Relaxed crystal structures

Ba2BeBi2 (Ibam), relaxed in r2SCAN+rVV10:
{"group": "Ibam", "cell": {"a": 7.222, "b": 14.204, "c": 6.911}, "sites": [["Ba", "8j", 0.2034, 0.3639, 0], ["Be", "4a", 0, 0, 0.25], ["Bi", "8j", 0.195, 0.1066, 0]]}
